Relaxed structures from a DFT study of Ir(EtCp)(cod) adsorbed on Ir(211)

They can include metastable forms and reference structures, such as a clean host or a free molecule. Learned potentials proposed many of the starting structures, and made any amorphous part.

A slab (C15H21Ir121), relaxed in rev-vdW-DF2 with the first 60 atoms held:
157
Lattice="13.643 0 0 -2.7286 13.3674 0 0 0 30" pbc="T T F"
Ir 6.822 0 6
Ir -0.273 1.337 6
Ir 6.276 2.674 6
Ir -0.819 4.01 6
Ir 5.73 5.347 6
Ir -1.364 6.684 6
Ir 5.184 8.02 6
Ir -1.91 9.357 6
Ir 4.639 10.694 6
Ir -2.456 12.031 6
Ir 2.183 0.446 6.788
Ir 8.732 1.782 6.788
Ir 1.637 3.119 6.788
Ir 8.186 4.456 6.788
Ir 1.091 5.792 6.788
Ir 7.64 7.129 6.788
Ir 0.546 8.466 6.788
Ir 7.094 9.803 6.788
Ir 0 11.139 6.788
Ir 6.549 12.476 6.788
Ir 11.187 0.891 7.575
Ir 4.093 2.228 7.575
Ir 10.642 3.565 7.575
Ir 3.547 4.901 7.575
Ir 10.096 6.238 7.575
Ir 3.002 7.575 7.575
Ir 9.55 8.912 7.575
Ir 2.456 10.248 7.575
Ir 9.004 11.585 7.575
Ir 1.91 12.922 7.575
Ir 0 0 8.363
Ir 6.549 1.337 8.363
Ir -0.546 2.674 8.363
Ir 6.003 4.01 8.363
Ir -1.091 5.347 8.363
Ir 5.457 6.684 8.363
Ir -1.637 8.02 8.363
Ir 4.912 9.357 8.363
Ir -2.183 10.694 8.363
Ir 4.366 12.031 8.363
Ir 9.004 0.446 9.151
Ir 1.91 1.782 9.151
Ir 8.459 3.119 9.151
Ir 1.364 4.456 9.151
Ir 7.913 5.792 9.151
Ir 0.819 7.129 9.151
Ir 7.367 8.466 9.151
Ir 0.273 9.803 9.151
Ir 6.822 11.139 9.151
Ir -0.273 12.476 9.151
Ir 4.366 0.891 9.938
Ir 10.914 2.228 9.938
Ir 3.82 3.565 9.938
Ir 10.369 4.901 9.938
Ir 3.274 6.238 9.938
Ir 9.823 7.575 9.938
Ir 2.729 8.912 9.938
Ir 9.277 10.248 9.938
Ir 2.183 11.585 9.938
Ir 8.732 12.922 9.938
Ir 13.345 1.332 10.721
Ir 6.25 2.668 10.721
Ir 12.799 4.007 10.722
Ir 5.703 5.339 10.719
Ir 12.254 6.68 10.724
Ir 5.157 8.015 10.72
Ir 11.708 9.352 10.722
Ir 4.609 10.691 10.722
Ir 11.162 12.026 10.722
Ir 4.066 13.363 10.721
Ir 2.145 0.438 11.454
Ir 8.693 1.775 11.456
Ir 1.601 3.113 11.452
Ir 8.149 4.448 11.456
Ir 1.061 5.785 11.453
Ir 7.605 7.122 11.456
Ir 0.514 8.462 11.456
Ir 7.059 9.796 11.455
Ir -0.034 11.13 11.452
Ir 6.508 12.469 11.456
Ir 11.189 0.893 12.259
Ir 4.095 2.235 12.258
Ir 10.645 3.566 12.261
Ir 3.55 4.915 12.28
Ir 10.099 6.239 12.262
Ir 3.008 7.578 12.287
Ir 9.553 8.913 12.26
Ir 2.459 10.229 12.292
Ir 9.007 11.586 12.26
Ir 1.914 12.913 12.259
Ir 13.628 0 13.146
Ir 6.54 1.335 13.141
Ir 13.087 2.673 13.143
Ir 5.998 4.01 13.146
Ir 12.545 5.346 13.149
Ir 5.462 6.683 13.127
Ir 4.919 9.361 13.119
Ir 11.446 10.695 13.143
Ir 4.359 12.029 13.147
Ir 11.997 8.022 13.155
Ir 8.982 0.442 13.783
Ir 1.88 1.774 13.777
Ir 8.436 3.115 13.782
Ir 1.336 4.441 13.78
Ir 7.895 5.788 13.784
Ir 0.77 7.12 13.767
Ir 7.351 8.462 13.783
Ir 0.231 9.812 13.78
Ir 6.802 11.137 13.783
Ir -0.308 12.474 13.778
Ir 4.253 0.87 14.499
Ir 10.808 2.207 14.503
Ir 3.713 3.512 14.501
Ir 10.265 4.88 14.504
Ir 3.194 6.202 14.541
Ir 9.721 7.554 14.507
Ir 9.173 10.228 14.505
Ir 2.061 11.601 14.501
Ir 8.625 12.902 14.504
Ir 2.669 8.918 14.558
H -0.111 6.923 16.328
C 3.972 6.966 16.406
C 3.784 8.446 16.37
H 4.618 9.146 16.445
H 4.959 6.528 16.577
C 2.385 8.725 16.815
C 2.717 6.421 17.008
H -0.423 9.299 17
H 1.985 9.706 17.067
H 2.529 5.366 17.205
C 1.736 7.467 17.163
C 0.268 7.259 17.323
C -0.509 8.499 17.754
H -1.577 8.266 17.856
H 0.089 6.41 18.004
Ir 3.347 7.752 18.657
H -0.143 8.887 18.718
H 4.867 9.963 19.059
H 4.585 5.57 19.584
C 4.509 9.176 19.736
H 2.553 10.089 19.721
H 2.194 5.667 19.904
H 6.488 8.425 19.916
C 4.201 6.461 20.098
C 3.135 9.261 20.142
C 2.773 6.526 20.267
C 5.599 8.519 20.56
H 6.08 6.485 21.149
C 5.187 7.121 21.057
H 1.01 7.348 21.115
C 2.083 7.309 21.363
H 5.899 9.17 21.404
C 2.629 8.745 21.484
H 1.834 9.411 21.851
H 4.747 7.174 22.065
H 3.438 8.796 22.229
H 2.159 6.773 22.328

A slab (C15H21Ir121), relaxed in rev-vdW-DF2 with the first 60 atoms held:
157
Lattice="13.643 0 0 -2.7286 13.3674 0 0 0 30" pbc="T T F"
Ir 6.822 0 6
Ir -0.273 1.337 6
Ir 6.276 2.674 6
Ir -0.819 4.01 6
Ir 5.73 5.347 6
Ir -1.364 6.684 6
Ir 5.184 8.02 6
Ir -1.91 9.357 6
Ir 4.639 10.694 6
Ir -2.456 12.031 6
Ir 2.183 0.446 6.788
Ir 8.732 1.782 6.788
Ir 1.637 3.119 6.788
Ir 8.186 4.456 6.788
Ir 1.091 5.792 6.788
Ir 7.64 7.129 6.788
Ir 0.546 8.466 6.788
Ir 7.094 9.803 6.788
Ir 0 11.139 6.788
Ir 6.549 12.476 6.788
Ir 11.187 0.891 7.575
Ir 4.093 2.228 7.575
Ir 10.642 3.565 7.575
Ir 3.547 4.901 7.575
Ir 10.096 6.238 7.575
Ir 3.002 7.575 7.575
Ir 9.55 8.912 7.575
Ir 2.456 10.248 7.575
Ir 9.004 11.585 7.575
Ir 1.91 12.922 7.575
Ir 0 0 8.363
Ir 6.549 1.337 8.363
Ir -0.546 2.674 8.363
Ir 6.003 4.01 8.363
Ir -1.091 5.347 8.363
Ir 5.457 6.684 8.363
Ir -1.637 8.02 8.363
Ir 4.912 9.357 8.363
Ir -2.183 10.694 8.363
Ir 4.366 12.031 8.363
Ir 9.004 0.446 9.151
Ir 1.91 1.782 9.151
Ir 8.459 3.119 9.151
Ir 1.364 4.456 9.151
Ir 7.913 5.792 9.151
Ir 0.819 7.129 9.151
Ir 7.367 8.466 9.151
Ir 0.273 9.803 9.151
Ir 6.822 11.139 9.151
Ir -0.273 12.476 9.151
Ir 4.366 0.891 9.938
Ir 10.914 2.228 9.938
Ir 3.82 3.565 9.938
Ir 10.369 4.901 9.938
Ir 3.274 6.238 9.938
Ir 9.823 7.575 9.938
Ir 2.729 8.912 9.938
Ir 9.277 10.248 9.938
Ir 2.183 11.585 9.938
Ir 8.732 12.922 9.938
Ir 13.347 1.334 10.719
Ir 6.247 2.664 10.716
Ir 12.805 4.006 10.725
Ir 5.7 5.341 10.718
Ir 12.258 6.678 10.718
Ir 5.153 8.02 10.719
Ir 11.712 9.352 10.72
Ir 4.61 10.69 10.719
Ir 11.166 12.027 10.721
Ir 4.064 13.36 10.72
Ir 2.15 0.45 11.462
Ir 8.696 1.774 11.454
Ir 1.615 3.106 11.455
Ir 8.149 4.448 11.453
Ir 1.063 5.782 11.49
Ir 7.607 7.125 11.451
Ir 0.514 8.457 11.46
Ir 7.055 9.798 11.454
Ir -0.033 11.131 11.454
Ir 6.512 12.47 11.455
Ir 11.198 0.898 12.261
Ir 4.084 2.242 12.304
Ir 10.645 3.569 12.263
Ir 3.536 4.9 12.298
Ir 10.103 6.242 12.255
Ir 2.992 7.545 12.297
Ir 9.561 8.915 12.256
Ir 2.459 10.239 12.262
Ir 9.012 11.591 12.259
Ir 1.905 12.948 12.277
Ir 6.557 1.341 13.136
Ir 6.005 4.009 13.101
Ir 12.532 5.352 13.119
Ir 5.473 6.694 13.081
Ir 11.997 8.019 13.134
Ir 4.906 9.357 13.146
Ir 11.451 10.695 13.148
Ir 4.359 12.033 13.141
Ir 10.905 13.366 13.144
Ir -0.538 2.683 13.151
Ir 8.984 0.44 13.781
Ir 1.876 1.775 13.785
Ir 8.434 3.112 13.777
Ir 7.894 5.792 13.769
Ir 7.346 8.47 13.776
Ir 0.243 9.79 13.777
Ir 6.8 11.137 13.78
Ir -0.303 12.461 13.777
Ir 1.328 4.447 13.851
Ir 0.79 7.114 13.851
Ir 4.29 0.838 14.522
Ir 10.807 2.204 14.5
Ir 10.242 4.881 14.502
Ir 9.707 7.564 14.496
Ir 2.622 8.946 14.51
Ir 9.173 10.23 14.502
Ir 2.077 11.548 14.497
Ir 8.627 12.902 14.502
Ir 3.792 3.552 14.582
Ir 3.281 6.285 14.599
H 12.542 4.133 15.758
H 5.733 6.361 15.991
C 4.848 5.741 16.133
C 4.918 4.266 16.219
Ir 1.086 5.629 16.198
H 11.804 7.512 16.151
H 5.88 3.751 16.305
H 3.865 0.755 16.429
C -0.798 4.697 16.647
H 10.842 5.471 16.617
H 0.378 8.244 16.705
C 3.659 3.79 16.773
C 3.659 6.182 16.793
H 5.416 1.616 16.969
H 0.563 3.104 17.093
C 12.178 7.103 17.111
C 2.876 5.008 17.229
C 11.782 5.624 17.209
C 0.029 7.307 17.155
C 4.387 1.355 17.25
H 3.577 7.159 17.267
C 0.206 4.081 17.443
C 3.527 2.55 17.629
H 2.47 2.239 17.661
H 11.699 7.703 17.907
H 4.436 0.609 18.058
C 0.856 6.701 18.13
H 11.52 5.331 18.239
H 2.637 4.963 18.297
H 1.802 7.211 18.339
H 3.786 2.845 18.667
C 0.318 4.329 18.928
H 1.232 3.849 19.309
C 0.331 5.836 19.27
H -0.517 3.82 19.446
H -0.68 6.175 19.543
H 0.954 6.005 20.161

A slab (C15H21Ir121), relaxed in rev-vdW-DF2 with the first 60 atoms held:
157
Lattice="13.643 0 0 -2.7286 13.3674 0 0 0 30" pbc="T T F"
Ir 6.822 0 6
Ir -0.273 1.337 6
Ir 6.276 2.674 6
Ir -0.819 4.01 6
Ir 5.73 5.347 6
Ir -1.364 6.684 6
Ir 5.184 8.02 6
Ir -1.91 9.357 6
Ir 4.639 10.694 6
Ir -2.456 12.031 6
Ir 2.183 0.446 6.788
Ir 8.732 1.782 6.788
Ir 1.637 3.119 6.788
Ir 8.186 4.456 6.788
Ir 1.091 5.792 6.788
Ir 7.64 7.129 6.788
Ir 0.546 8.466 6.788
Ir 7.094 9.803 6.788
Ir 0 11.139 6.788
Ir 6.549 12.476 6.788
Ir 11.187 0.891 7.575
Ir 4.093 2.228 7.575
Ir 10.642 3.565 7.575
Ir 3.547 4.901 7.575
Ir 10.096 6.238 7.575
Ir 3.002 7.575 7.575
Ir 9.55 8.912 7.575
Ir 2.456 10.248 7.575
Ir 9.004 11.585 7.575
Ir 1.91 12.922 7.575
Ir 0 0 8.363
Ir 6.549 1.337 8.363
Ir -0.546 2.674 8.363
Ir 6.003 4.01 8.363
Ir -1.091 5.347 8.363
Ir 5.457 6.684 8.363
Ir -1.637 8.02 8.363
Ir 4.912 9.357 8.363
Ir -2.183 10.694 8.363
Ir 4.366 12.031 8.363
Ir 9.004 0.446 9.151
Ir 1.91 1.782 9.151
Ir 8.459 3.119 9.151
Ir 1.364 4.456 9.151
Ir 7.913 5.792 9.151
Ir 0.819 7.129 9.151
Ir 7.367 8.466 9.151
Ir 0.273 9.803 9.151
Ir 6.822 11.139 9.151
Ir -0.273 12.476 9.151
Ir 4.366 0.891 9.938
Ir 10.914 2.228 9.938
Ir 3.82 3.565 9.938
Ir 10.369 4.901 9.938
Ir 3.274 6.238 9.938
Ir 9.823 7.575 9.938
Ir 2.729 8.912 9.938
Ir 9.277 10.248 9.938
Ir 2.183 11.585 9.938
Ir 8.732 12.922 9.938
Ir 13.345 1.332 10.72
Ir 6.247 2.669 10.722
Ir 12.8 4.005 10.72
Ir 5.702 5.342 10.721
Ir 12.254 6.681 10.72
Ir 5.156 8.011 10.719
Ir 11.709 9.353 10.722
Ir 4.612 10.69 10.72
Ir 11.163 12.024 10.721
Ir 4.063 13.365 10.721
Ir 2.15 0.437 11.452
Ir 8.692 1.775 11.454
Ir 1.601 3.111 11.453
Ir 8.148 4.448 11.454
Ir 1.059 5.787 11.451
Ir 7.604 7.122 11.454
Ir 0.515 8.46 11.455
Ir 7.057 9.797 11.46
Ir -0.029 11.133 11.455
Ir 6.515 12.47 11.455
Ir 11.191 0.893 12.26
Ir 4.098 2.219 12.261
Ir 10.645 3.566 12.26
Ir 3.549 4.912 12.261
Ir 10.099 6.238 12.259
Ir 2.998 7.604 12.301
Ir 9.553 8.912 12.259
Ir 2.46 10.249 12.301
Ir 9.007 11.587 12.259
Ir 1.915 12.898 12.294
Ir 13.636 0 13.142
Ir 6.543 1.337 13.146
Ir 13.084 2.673 13.142
Ir 5.993 4.01 13.141
Ir 12.543 5.347 13.144
Ir 5.453 6.686 13.146
Ir 11.995 8.016 13.149
Ir 4.916 9.356 13.109
Ir 4.369 12.037 13.109
Ir 11.452 10.696 13.151
Ir 8.987 0.446 13.78
Ir 1.879 1.78 13.777
Ir 8.437 3.116 13.781
Ir 1.333 4.444 13.776
Ir 7.89 5.79 13.782
Ir 0.785 7.108 13.776
Ir 7.352 8.46 13.782
Ir 0.222 9.793 13.758
Ir 6.811 11.14 13.79
Ir -0.31 12.484 13.778
Ir 4.247 0.9 14.503
Ir 10.81 2.209 14.504
Ir 3.709 3.542 14.499
Ir 10.263 4.881 14.502
Ir 3.164 6.18 14.503
Ir 9.721 7.553 14.503
Ir 9.182 10.227 14.503
Ir 8.634 12.908 14.504
Ir 2.649 8.863 14.572
Ir 2.111 11.592 14.573
H 5.764 11.059 15.857
H 6.183 8.725 16.544
C 1.643 10.895 16.605
C 3.351 9.199 16.66
C 1.883 9.429 16.696
C 2.968 11.544 16.653
H 3.835 8.259 16.924
H 1.105 8.685 16.858
C 3.984 10.509 16.87
C 5.455 10.745 16.894
H 0.703 11.352 16.91
H 3.135 12.585 16.931
C 6.288 9.531 17.29
H 7.355 9.794 17.327
H 5.685 11.623 17.521
H 5.993 9.13 18.271
Ir 2.718 10.198 18.658
H 0.085 9.902 19.268
H 1.507 7.981 19.56
H 5.169 10.494 19.769
H 3.715 12.41 19.805
C 0.976 10.041 19.894
C 1.818 8.898 20.077
C 4.168 10.336 20.187
C 3.305 11.485 20.229
H 0.328 12.005 20.377
H 4.72 8.371 20.775
C 0.873 11.189 20.876
C 4.087 9.184 21.166
C 2.646 8.668 21.338
C 2.257 11.699 21.319
H 2.663 7.592 21.565
H 2.195 12.771 21.556
H 0.26 10.901 21.751
H 4.523 9.47 22.142
H 2.156 9.151 22.196
H 2.58 11.202 22.246

A slab (C15H21Ir121), relaxed in rev-vdW-DF2 with the first 60 atoms held:
157
Lattice="13.643 0 0 -2.7286 13.3674 0 0 0 30" pbc="T T F"
Ir 6.822 0 6
Ir -0.273 1.337 6
Ir 6.276 2.674 6
Ir -0.819 4.01 6
Ir 5.73 5.347 6
Ir -1.364 6.684 6
Ir 5.184 8.02 6
Ir -1.91 9.357 6
Ir 4.639 10.694 6
Ir -2.456 12.031 6
Ir 2.183 0.446 6.788
Ir 8.732 1.782 6.788
Ir 1.637 3.119 6.788
Ir 8.186 4.456 6.788
Ir 1.091 5.792 6.788
Ir 7.64 7.129 6.788
Ir 0.546 8.466 6.788
Ir 7.094 9.803 6.788
Ir 0 11.139 6.788
Ir 6.549 12.476 6.788
Ir 11.187 0.891 7.575
Ir 4.093 2.228 7.575
Ir 10.642 3.565 7.575
Ir 3.547 4.901 7.575
Ir 10.096 6.238 7.575
Ir 3.002 7.575 7.575
Ir 9.55 8.912 7.575
Ir 2.456 10.248 7.575
Ir 9.004 11.585 7.575
Ir 1.91 12.922 7.575
Ir 0 0 8.363
Ir 6.549 1.337 8.363
Ir -0.546 2.674 8.363
Ir 6.003 4.01 8.363
Ir -1.091 5.347 8.363
Ir 5.457 6.684 8.363
Ir -1.637 8.02 8.363
Ir 4.912 9.357 8.363
Ir -2.183 10.694 8.363
Ir 4.366 12.031 8.363
Ir 9.004 0.446 9.151
Ir 1.91 1.782 9.151
Ir 8.459 3.119 9.151
Ir 1.364 4.456 9.151
Ir 7.913 5.792 9.151
Ir 0.819 7.129 9.151
Ir 7.367 8.466 9.151
Ir 0.273 9.803 9.151
Ir 6.822 11.139 9.151
Ir -0.273 12.476 9.151
Ir 4.366 0.891 9.938
Ir 10.914 2.228 9.938
Ir 3.82 3.565 9.938
Ir 10.369 4.901 9.938
Ir 3.274 6.238 9.938
Ir 9.823 7.575 9.938
Ir 2.729 8.912 9.938
Ir 9.277 10.248 9.938
Ir 2.183 11.585 9.938
Ir 8.732 12.922 9.938
Ir 13.348 1.335 10.718
Ir 6.246 2.671 10.719
Ir 12.803 4.005 10.719
Ir 5.702 5.34 10.72
Ir 12.255 6.678 10.719
Ir 5.153 8.008 10.717
Ir 11.713 9.354 10.714
Ir 4.608 10.687 10.713
Ir 11.164 12.028 10.718
Ir 4.058 13.366 10.719
Ir 2.156 0.43 11.459
Ir 8.691 1.776 11.455
Ir 1.604 3.113 11.458
Ir 8.148 4.447 11.454
Ir 1.06 5.798 11.461
Ir 7.602 7.12 11.455
Ir 0.521 8.46 11.466
Ir 7.057 9.793 11.454
Ir -0.026 11.136 11.465
Ir 6.509 12.472 11.454
Ir 11.199 0.893 12.258
Ir 4.097 2.217 12.266
Ir 10.649 3.569 12.26
Ir 3.548 4.914 12.264
Ir 10.103 6.24 12.258
Ir 2.993 7.605 12.312
Ir 9.559 8.913 12.258
Ir 2.446 10.249 12.307
Ir 9.016 11.588 12.254
Ir 1.915 12.896 12.306
Ir 13.63 0.006 13.138
Ir 6.548 1.338 13.146
Ir 13.09 2.673 13.144
Ir 5.995 4.01 13.141
Ir 12.539 5.34 13.142
Ir 5.452 6.687 13.148
Ir -1.635 8.025 13.116
Ir 4.915 9.358 13.082
Ir 11.456 10.692 13.116
Ir 4.373 12.036 13.075
Ir 8.994 0.449 13.779
Ir 1.884 1.78 13.783
Ir 8.437 3.114 13.781
Ir 1.338 4.452 13.784
Ir 7.888 5.786 13.778
Ir 0.795 7.104 13.786
Ir 7.351 8.462 13.775
Ir 0.223 9.795 13.8
Ir 6.822 11.139 13.766
Ir -0.302 12.488 13.778
Ir 4.255 0.902 14.513
Ir 10.812 2.211 14.503
Ir 3.714 3.546 14.501
Ir 10.261 4.879 14.501
Ir 3.177 6.189 14.514
Ir 9.714 7.541 14.503
Ir 9.171 10.234 14.505
Ir 8.631 12.904 14.502
Ir 2.697 8.888 14.636
Ir 2.14 11.63 14.676
H 4.792 11.913 15.702
H 11.314 8.12 15.927
H 5.103 9.31 15.91
C 3.955 11.254 15.942
H -1.46 11.602 15.91
C 4.121 9.777 16.01
Ir 0.67 9.967 16.387
H 10.431 10.171 16.363
H -0.143 7.346 16.464
C -1.233 10.906 16.731
H 5.933 0.408 16.766
C 2.914 11.658 16.841
C 11.663 8.483 16.931
C 3.13 9.295 16.936
C -0.494 8.243 16.993
C 11.279 9.956 17.072
H 3.191 8.324 17.425
C 2.401 10.435 17.507
H 0.111 12.378 17.507
C 2.912 13.01 17.507
H 11.144 7.847 17.672
C -0.293 11.377 17.695
H 1.899 13.275 17.849
C 0.276 8.704 18.102
H 10.878 10.186 18.073
H 1.182 8.133 18.328
H 4.914 12.83 18.361
H 2.203 10.457 18.581
C 3.888 13.048 18.693
C -0.307 10.953 19.146
H 6.614 0.675 19.16
C -0.351 9.419 19.296
H -1.389 9.076 19.423
H 3.617 12.31 19.464
H 0.592 11.353 19.64
H -1.163 11.426 19.663
H 0.178 9.121 20.213

A slab (C15H21Ir121), relaxed in rev-vdW-DF2 with the first 60 atoms held:
157
Lattice="13.643 0 0 -2.7286 13.3674 0 0 0 30" pbc="T T F"
Ir 6.822 0 6
Ir -0.273 1.337 6
Ir 6.276 2.674 6
Ir -0.819 4.01 6
Ir 5.73 5.347 6
Ir -1.364 6.684 6
Ir 5.184 8.02 6
Ir -1.91 9.357 6
Ir 4.639 10.694 6
Ir -2.456 12.031 6
Ir 2.183 0.446 6.788
Ir 8.732 1.782 6.788
Ir 1.637 3.119 6.788
Ir 8.186 4.456 6.788
Ir 1.091 5.792 6.788
Ir 7.64 7.129 6.788
Ir 0.546 8.466 6.788
Ir 7.094 9.803 6.788
Ir 0 11.139 6.788
Ir 6.549 12.476 6.788
Ir 11.187 0.891 7.575
Ir 4.093 2.228 7.575
Ir 10.642 3.565 7.575
Ir 3.547 4.901 7.575
Ir 10.096 6.238 7.575
Ir 3.002 7.575 7.575
Ir 9.55 8.912 7.575
Ir 2.456 10.248 7.575
Ir 9.004 11.585 7.575
Ir 1.91 12.922 7.575
Ir 0 0 8.363
Ir 6.549 1.337 8.363
Ir -0.546 2.674 8.363
Ir 6.003 4.01 8.363
Ir -1.091 5.347 8.363
Ir 5.457 6.684 8.363
Ir -1.637 8.02 8.363
Ir 4.912 9.357 8.363
Ir -2.183 10.694 8.363
Ir 4.366 12.031 8.363
Ir 9.004 0.446 9.151
Ir 1.91 1.782 9.151
Ir 8.459 3.119 9.151
Ir 1.364 4.456 9.151
Ir 7.913 5.792 9.151
Ir 0.819 7.129 9.151
Ir 7.367 8.466 9.151
Ir 0.273 9.803 9.151
Ir 6.822 11.139 9.151
Ir -0.273 12.476 9.151
Ir 4.366 0.891 9.938
Ir 10.914 2.228 9.938
Ir 3.82 3.565 9.938
Ir 10.369 4.901 9.938
Ir 3.274 6.238 9.938
Ir 9.823 7.575 9.938
Ir 2.729 8.912 9.938
Ir 9.277 10.248 9.938
Ir 2.183 11.585 9.938
Ir 8.732 12.922 9.938
Ir 6.811 0 10.716
Ir 13.343 1.331 10.726
Ir 6.264 2.664 10.713
Ir 12.797 4.013 10.705
Ir 5.707 5.341 10.717
Ir 12.252 6.679 10.703
Ir 5.162 8.017 10.715
Ir 11.704 9.359 10.726
Ir 4.613 10.694 10.723
Ir 11.166 12.019 10.719
Ir 0.508 8.465 11.447
Ir 2.137 0.428 11.488
Ir 8.707 1.77 11.464
Ir 1.592 3.098 11.473
Ir 8.152 4.443 11.456
Ir 1.059 5.784 11.452
Ir 7.604 7.121 11.452
Ir 7.06 9.801 11.456
Ir -0.047 11.141 11.479
Ir 6.524 12.476 11.466
Ir 3.01 7.578 12.25
Ir 11.189 0.89 12.282
Ir 4.091 2.221 12.25
Ir 10.643 3.559 12.271
Ir 3.55 4.895 12.25
Ir 10.1 6.233 12.275
Ir 9.557 8.901 12.267
Ir 2.457 10.259 12.258
Ir 9.014 11.608 12.272
Ir 1.893 12.926 12.255
Ir 13.629 0.027 13.144
Ir 13.08 2.701 13.133
Ir 5.979 4.01 13.135
Ir -1.087 5.35 13.107
Ir 5.439 6.677 13.142
Ir -1.624 8.011 13.105
Ir 4.901 9.351 13.132
Ir 6.536 1.331 13.153
Ir 4.362 12.05 13.15
Ir -2.176 10.664 13.296
Ir 9.005 0.448 13.804
Ir 8.409 3.111 13.77
Ir 1.368 4.48 13.773
Ir 7.86 5.777 13.765
Ir 0.812 7.126 13.781
Ir 7.315 8.453 13.772
Ir 0.313 9.771 13.774
Ir 6.766 11.135 13.783
Ir 1.888 1.772 13.852
Ir -0.325 12.491 13.902
Ir 4.287 0.884 14.511
Ir 3.729 3.551 14.498
Ir 10.231 4.898 14.488
Ir 3.194 6.227 14.5
Ir 9.729 7.522 14.5
Ir 2.663 8.887 14.505
Ir 9.11 10.188 14.484
Ir 2.115 11.565 14.504
Ir 10.824 2.289 14.596
Ir 8.728 12.848 14.592
Ir 13.236 1.39 15.482
C -1.915 10.7 15.476
H -1.249 9.86 15.736
H 0.841 3.812 15.758
C -1.341 12.065 15.758
H 12.516 4.962 15.903
C 10.351 10.602 16.084
C 9.923 12.023 16.276
C -2.489 12.893 16.343
C 0.088 3.328 16.421
H -0.476 12.042 16.441
H 9.665 7.728 16.524
H 11.469 8.053 16.645
C 10.837 2.526 16.719
C 12.674 4.331 16.798
H 11.078 0.464 16.934
H 9.774 2.353 16.971
C 11.696 1.36 17.081
H 1.697 2.071 17.069
H 10.555 4.641 17.064
C 10.493 8.23 17.12
H 9.207 12.135 17.1
C 0.632 2.286 17.21
C 11.302 3.85 17.293
C 10.176 9.706 17.311
H -2.24 13.143 17.385
H -0.518 5.009 17.551
H 9.144 9.817 17.687
H 10.474 7.676 18.072
H 10.841 10.109 18.103
H 11.301 3.76 18.398
C 12.332 1.281 18.475
C 0.053 1.979 18.578
H 12.456 0.216 18.726
H -0.03 2.932 19.131
H 0.758 1.359 19.151
H 11.618 1.678 19.219
